Relaxed point defects in MgB9N (R-3m)

Each is one defect in a periodic cell, named by the atoms that it adds and removes. Nearby atoms may have rearranged, and its site needn't be the most stable one. Unless it was free, the lattice is the bulk crystal's, which may come from another functional.

P in place of one N atom (B72Mg8N7P), loosely relaxed in r2SCAN:
88
Lattice="-5.4778 -3.1626 6.6623 0 6.3252 6.6623 -5.4778 3.1626 -6.6623" pbc="T T T"
B -6.377 2.644 -5.321
B -4.581 2.644 -5.322
B -5.479 4.2 -5.323
B -7.374 2.068 -4.053
B -3.583 2.066 -4.051
B -5.48 5.352 -4.053
Mg -5.477 3.164 -3.199
P -5.475 3.164 -0.898
B -5.477 1.479 -0.292
B -6.935 4.005 -0.292
B -4.018 4.005 -0.289
B -9.496 0.843 0.322
B -6.944 0.795 0.332
B -4.012 0.795 0.332
B -1.461 0.84 0.322
B -8.261 3.076 0.331
B -2.697 3.078 0.333
B -6.795 5.616 0.332
B -4.161 5.613 0.333
B -5.48 7.802 0.322
N -8.214 1.583 0.656
N -2.743 1.583 0.656
N -5.478 6.321 0.656
B -6.365 -0.541 1.37
B -4.593 -0.543 1.369
B -5.479 0.978 1.367
B -9.129 4.247 1.37
B -1.826 4.248 1.369
B -7.371 4.255 1.368
B -3.583 4.256 1.37
B -8.244 5.783 1.369
B -2.712 5.784 1.368
B -7.329 -1.094 2.627
B -3.628 -1.097 2.627
B -5.478 2.154 2.59
B -10.09 3.688 2.627
B -6.352 3.667 2.592
B -4.603 3.668 2.592
B -0.864 3.691 2.627
B -8.241 6.895 2.625
B -2.713 6.894 2.625
Mg -8.19 1.596 2.754
Mg -2.767 1.597 2.753
Mg -5.477 6.292 2.753
Mg -5.476 0.003 3.927
Mg -8.214 4.745 3.927
Mg -2.734 4.747 3.926
B -6.339 2.665 4.042
B -4.617 2.665 4.043
B -5.478 4.155 4.044
B -8.205 -0.577 4.069
B -2.752 -0.576 4.067
B -10.079 2.669 4.067
B -0.879 2.67 4.066
B -7.352 7.391 4.065
B -3.604 7.39 4.067
B -8.149 0.588 5.312
B -2.806 0.588 5.311
B -9.041 2.135 5.311
B -7.285 2.118 5.318
B -3.672 2.119 5.321
B -1.916 2.134 5.309
B -5.478 5.245 5.322
B -6.37 6.761 5.311
B -4.586 6.76 5.309
N -5.478 -0.001 6.011
N -8.217 4.744 6.011
N -2.738 4.744 6.011
B -5.476 -1.481 6.344
B -9.498 5.485 6.344
B -1.458 5.483 6.345
B -6.734 0.756 6.353
B -4.221 0.753 6.354
B -8.19 3.277 6.353
B -2.762 3.277 6.353
B -6.936 5.455 6.354
B -4.02 5.457 6.353
B -6.743 2.432 7
B -4.213 2.429 7.003
B -5.481 4.625 7.003
N -5.478 3.162 7.36
Mg -5.478 3.162 9.433
B -5.478 1.012 10.732
B -7.339 4.236 10.73
B -3.617 4.236 10.731
B -5.477 2.14 11.982
B -6.361 3.672 11.982
B -4.594 3.672 11.98

P in place of one N atom (B72Mg8N7P, charge +2), loosely relaxed in r2SCAN:
88
Lattice="-5.4778 -3.1626 6.6623 0 6.3252 6.6623 -5.4778 3.1626 -6.6623" pbc="T T T"
B -6.371 2.647 -5.322
B -4.588 2.646 -5.325
B -5.481 4.193 -5.324
B -7.358 2.077 -4.059
B -3.602 2.079 -4.055
B -5.478 5.329 -4.057
Mg -5.476 3.163 -3.118
P -5.489 3.154 -0.509
B -5.486 1.436 -0.285
B -6.977 4.018 -0.282
B -3.978 4.029 -0.343
B -9.502 0.839 0.315
B -6.968 0.78 0.331
B -3.992 0.787 0.321
B -1.456 0.837 0.315
B -8.286 3.064 0.331
B -2.681 3.067 0.311
B -6.792 5.637 0.323
B -4.162 5.633 0.312
B -5.481 7.808 0.315
N -2.743 1.586 0.635
N -5.476 6.319 0.635
N -8.219 1.58 0.651
B -6.374 -0.552 1.363
B -4.585 -0.542 1.368
B -5.486 0.967 1.397
B -9.144 4.245 1.364
B -3.599 4.248 1.359
B -1.83 4.233 1.358
B -7.385 4.256 1.399
B -8.24 5.79 1.368
B -2.727 5.788 1.359
B -7.346 -1.102 2.614
B -3.613 -1.085 2.621
B -5.484 2.144 2.614
B -10.107 3.679 2.614
B -6.364 3.667 2.617
B -4.603 3.668 2.583
B -0.879 3.664 2.628
B -8.225 6.903 2.619
B -2.743 6.896 2.625
Mg -8.193 1.594 2.745
Mg -2.74 1.595 2.729
Mg -5.466 6.315 2.73
Mg -5.483 -0.036 3.934
Mg -8.253 4.758 3.934
Mg -2.723 4.754 3.929
B -4.593 2.67 4.027
B -5.461 4.174 4.029
B -8.2 -0.569 4.052
B -2.745 -0.574 4.059
B -10.069 2.671 4.05
B -6.325 2.672 4.058
B -0.867 2.657 4.07
B -7.347 7.397 4.057
B -3.61 7.406 4.069
B -8.13 0.587 5.285
B -2.812 0.573 5.304
B -7.281 2.121 5.314
B -3.656 2.117 5.304
B -1.895 2.14 5.308
B -9.033 2.153 5.285
B -5.472 5.261 5.304
B -6.387 6.764 5.302
B -4.572 6.775 5.307
N -5.477 -0.001 6.01
N -8.217 4.745 6.01
N -2.737 4.745 6.008
B -5.475 -1.482 6.339
B -6.724 0.757 6.347
B -8.184 3.286 6.348
B -2.76 3.285 6.346
B -9.499 5.487 6.339
B -4.012 5.455 6.346
B -1.457 5.484 6.339
B -4.227 0.748 6.352
B -6.944 5.453 6.352
B -6.747 2.43 7.003
B -4.208 2.433 6.989
B -5.475 4.627 6.989
N -5.464 3.171 7.329
Mg -5.476 3.163 9.432
B -5.481 1.004 10.727
B -7.348 4.239 10.725
B -3.607 4.242 10.733
B -5.478 2.139 11.971
B -6.363 3.673 11.971
B -4.594 3.672 11.972

P in place of one N atom (B72Mg8N7P, charge -1, atomic moments summing to 0.4 μB), loosely relaxed in r2SCAN:
88
Lattice="-5.4778 -3.1626 6.6623 0 6.3252 6.6623 -5.4778 3.1626 -6.6623" pbc="T T T"
B -6.377 2.643 -5.319
B -4.58 2.644 -5.323
B -5.478 4.201 -5.323
B -3.581 2.066 -4.051
B -5.48 5.354 -4.054
B -7.377 2.066 -4.048
Mg -5.489 3.157 -3.2
P -5.477 3.163 -0.89
B -5.481 1.481 -0.294
B -6.935 4 -0.294
B -4.021 4.003 -0.285
B -9.497 0.842 0.322
B -6.939 0.799 0.333
B -4.014 0.794 0.322
B -1.459 0.84 0.324
B -8.255 3.079 0.332
B -2.697 3.079 0.336
B -6.797 5.614 0.322
B -4.16 5.612 0.336
B -5.479 7.804 0.324
N -8.213 1.583 0.659
N -2.745 1.581 0.652
N -5.481 6.32 0.652
B -6.359 -0.537 1.376
B -4.589 -0.542 1.365
B -5.475 0.98 1.365
B -9.123 4.249 1.376
B -1.825 4.248 1.368
B -7.368 4.256 1.366
B -3.584 4.256 1.375
B -8.241 5.785 1.365
B -2.711 5.785 1.368
B -7.322 -1.09 2.634
B -3.63 -1.074 2.631
B -5.456 2.138 2.598
B -10.083 3.692 2.634
B -6.355 3.694 2.6
B -4.607 3.666 2.597
B -0.862 3.692 2.627
B -8.223 6.883 2.629
B -2.712 6.896 2.624
Mg -2.882 1.515 2.753
Mg -8.158 1.613 2.763
Mg -5.606 6.232 2.753
Mg -5.362 0.074 3.926
Mg -2.772 4.725 3.912
Mg -8.095 4.808 3.926
B -4.617 2.641 4.038
B -6.34 2.664 4.035
B -5.498 4.166 4.04
B -8.202 -0.578 4.07
B -2.774 -0.563 4.062
B -10.078 2.671 4.068
B -0.885 2.669 4.059
B -7.351 7.365 4.06
B -3.608 7.386 4.059
B -8.152 0.586 5.315
B -2.808 0.586 5.313
B -9.045 2.133 5.314
B -7.287 2.117 5.314
B -3.675 2.118 5.322
B -1.92 2.13 5.303
B -5.48 5.244 5.323
B -6.373 6.761 5.312
B -4.592 6.759 5.302
N -5.476 0 6.016
N -8.216 4.745 6.015
N -2.739 4.743 6.005
B -5.477 -1.482 6.342
B -2.766 3.275 6.35
B -9.499 5.485 6.342
B -4.024 5.454 6.349
B -1.458 5.483 6.344
B -6.736 0.755 6.351
B -4.218 0.753 6.362
B -8.192 3.276 6.351
B -6.934 5.458 6.362
B -6.744 2.431 6.999
B -4.208 2.431 7.003
B -5.476 4.627 7.003
N -5.477 3.163 7.363
Mg -5.45 3.178 9.443
B -5.477 1.012 10.732
B -7.338 4.237 10.73
B -3.613 4.238 10.727
B -5.477 2.139 11.983
B -6.362 3.673 11.982
B -4.594 3.672 11.977

P in place of one N atom (B72Mg8N7P, charge +1, atomic moments summing to 0.6 μB), relaxed in r2SCAN:
88
Lattice="-5.4778 -3.1626 6.6623 0 6.3252 6.6623 -5.4778 3.1626 -6.6623" pbc="T T T"
B -6.378 2.647 -5.321
B -4.59 2.647 -5.322
B -5.485 4.197 -5.322
B -7.367 2.076 -4.052
B -3.598 2.077 -4.052
B -5.482 5.34 -4.054
Mg -5.481 3.166 -3.15
P -5.485 3.162 -0.685
B -5.484 1.442 -0.287
B -6.974 4.022 -0.287
B -3.987 4.027 -0.307
B -9.504 0.842 0.32
B -6.961 0.785 0.333
B -4.004 0.789 0.331
B -1.462 0.84 0.319
B -8.282 3.072 0.333
B -2.688 3.075 0.327
B -6.8 5.631 0.332
B -4.163 5.628 0.328
B -5.485 7.807 0.319
N -2.746 1.586 0.648
N -5.481 6.322 0.648
N -8.221 1.583 0.653
B -6.373 -0.545 1.37
B -4.594 -0.543 1.371
B -5.486 0.972 1.383
B -9.141 4.248 1.37
B -1.83 4.245 1.368
B -7.384 4.258 1.383
B -3.59 4.257 1.37
B -8.249 5.788 1.371
B -2.72 5.788 1.368
B -7.343 -1.093 2.625
B -3.622 -1.088 2.627
B -5.483 2.152 2.598
B -10.099 3.682 2.625
B -6.36 3.669 2.599
B -4.606 3.67 2.589
B -0.872 3.677 2.629
B -8.235 6.902 2.625
B -2.733 6.9 2.627
Mg -8.19 1.6 2.748
Mg -2.766 1.599 2.743
Mg -5.479 6.298 2.743
Mg -5.484 -0.012 3.931
Mg -8.233 4.752 3.931
Mg -2.735 4.751 3.929
B -6.338 2.669 4.046
B -4.614 2.668 4.037
B -5.477 4.163 4.039
B -8.21 -0.569 4.065
B -2.751 -0.572 4.067
B -10.078 2.668 4.063
B -0.879 2.662 4.069
B -7.351 7.396 4.065
B -3.615 7.401 4.069
B -8.141 0.59 5.301
B -2.816 0.586 5.307
B -9.039 2.147 5.301
B -7.285 2.123 5.317
B -3.671 2.121 5.315
B -1.914 2.141 5.308
B -5.48 5.252 5.316
B -6.381 6.761 5.307
B -4.583 6.764 5.308
N -5.482 0 6.012
N -8.222 4.746 6.012
N -2.742 4.746 6.011
B -5.48 -1.48 6.343
B -9.503 5.488 6.343
B -1.462 5.485 6.342
B -6.732 0.759 6.354
B -4.23 0.754 6.354
B -8.189 3.284 6.354
B -2.767 3.283 6.353
B -6.943 5.453 6.354
B -4.021 5.455 6.353
B -6.747 2.434 7.003
B -4.216 2.433 6.999
B -5.483 4.626 7
N -5.477 3.167 7.355
Mg -5.48 3.164 9.435
B -5.483 1.005 10.733
B -7.351 4.242 10.731
B -3.614 4.242 10.733
B -5.481 2.141 11.977
B -6.366 3.675 11.977
B -4.598 3.674 11.977
